Relaxed point defects in Zr10N5Ca2Bi2 (I-4m2)

Each is one defect in a periodic cell, named by the atoms that it adds and removes. Nearby atoms may have rearranged, and its site needn't be the most stable one. Unless it was free, the lattice is the bulk crystal's, which may come from another functional.

One interstitial He atom (Bi8Ca8HeN20Zr40), relaxed in r2SCAN with the lattice free:
77
Lattice="-9.0511 -0.0006 0.0004 -9.0517 -9.0512 0.0003 -20.3669 -15.8399 17.8426" pbc="T T T"
Zr -13.574 -6.77 0.168
Zr -9.051 -6.769 0.168
Zr -9.051 -2.244 0.168
Zr -4.523 -2.243 0.167
Zr -18.106 -9.033 2.272
Zr -13.569 -9.032 2.273
Zr -13.576 -4.507 2.272
Zr -9.047 -4.507 2.273
N -13.576 -6.77 2.395
N -9.05 -6.77 2.395
N -9.05 -2.244 2.395
N -4.524 -2.245 2.394
Zr -15.839 -11.289 2.523
Zr -15.838 -6.773 2.523
Zr -11.313 -6.764 2.528
Zr -11.312 -2.247 2.528
Zr -18.099 -11.291 4.605
Zr -13.578 -11.295 4.605
Zr -13.578 -6.77 4.606
Zr -9.048 -6.774 4.605
Zr -15.837 -9.032 4.78
Zr -11.315 -9.032 4.777
Zr -11.31 -4.507 4.789
Zr -6.791 -4.507 4.773
N -20.364 -11.297 4.892
N -15.838 -11.29 4.882
N -15.838 -6.776 4.882
N -11.312 -6.769 4.892
Bi -22.663 -13.559 7.02
Bi -18.065 -13.558 7.022
Bi -18.1 -9.033 7.054
Bi -13.577 -9.033 7.054
Ca -20.365 -11.279 7.401
Ca -15.839 -11.294 7.418
Ca -15.839 -6.772 7.418
Ca -11.313 -6.787 7.401
He -20.362 -13.558 8.917
Ca -27.152 -18.085 10.421
Ca -22.631 -18.084 10.42
Ca -22.645 -13.559 10.438
Ca -18.086 -13.559 10.438
Bi -20.366 -15.857 10.818
Bi -24.891 -15.823 10.785
Bi -20.366 -11.26 10.817
Bi -15.84 -11.294 10.785
N -22.628 -13.558 12.947
N -18.104 -13.558 12.947
N -27.149 -18.083 12.957
N -22.634 -18.084 12.956
Zr -20.365 -13.559 13.05
Zr -29.417 -18.086 13.065
Zr -24.891 -18.084 13.058
Zr -24.891 -13.56 13.062
Zr -31.682 -20.345 13.234
Zr -27.152 -20.345 13.234
Zr -27.152 -15.824 13.234
Zr -22.63 -15.823 13.233
Zr -31.674 -22.61 15.311
Zr -27.157 -22.609 15.311
Zr -27.148 -18.084 15.316
Zr -22.631 -18.084 15.315
N -31.68 -20.348 15.444
N -27.154 -20.347 15.444
N -27.154 -15.822 15.444
N -22.628 -15.822 15.443
Zr -24.891 -20.351 15.566
Zr -29.417 -20.344 15.566
Zr -24.891 -15.815 15.566
Zr -20.365 -15.822 15.566
Zr -31.679 -20.348 17.671
Zr -27.153 -20.348 17.671
Zr -27.153 -15.82 17.672
Zr -22.628 -15.82 17.67
N -33.941 -24.871 17.841
N -29.417 -24.871 17.84
N -29.415 -20.346 17.841
N -24.89 -20.346 17.841
